Relaxed point defects in Zr6Ni7Ga16 (Fm-3m)

Each is one defect in a periodic cell, named by the atoms that it adds and removes. Nearby atoms may have rearranged, and its site needn't be the most stable one. Unless it was free, the lattice is the bulk crystal's, which may come from another functional.

One interstitial He atom (Ga16HeNi7Zr6), relaxed in r2SCAN with the lattice free:
30
Lattice="6.0846 0 -6.0846 -6.0846 -6.0846 0 0 6.0846 -6.0846" pbc="T T T"
Ga 1.53 1.53 -10.639
Ga 4.554 4.554 -10.639
Zr 0 0 -8.627
Ga -1.935 -1.935 -8.019
Ga 1.935 -1.935 -8.019
Ga -1.935 1.935 -8.019
Ga 1.935 1.935 -8.019
Ga 4.554 1.53 -7.615
Ga 1.53 4.554 -7.615
Zr 0 -2.543 -6.085
Zr -2.543 0 -6.085
Ni 0 0 -6.085
Zr 2.543 0 -6.085
Zr 0 2.543 -6.085
Ni 3.042 3.042 -6.085
Ga -1.53 -4.554 -4.554
Ga -4.554 -1.53 -4.554
Ga -1.935 -1.935 -4.15
Ga 1.935 -1.935 -4.15
Ga -1.935 1.935 -4.15
Ga 1.935 1.935 -4.15
Zr 0 0 -3.542
Ni 0 -3.042 -3.042
Ni -3.042 0 -3.042
Ni 3.042 0 -3.042
Ni 0 3.042 -3.042
Ga -4.554 -4.554 -1.53
Ga -1.53 -1.53 -1.53
Ni -3.042 -3.042 0
He 0 0 0
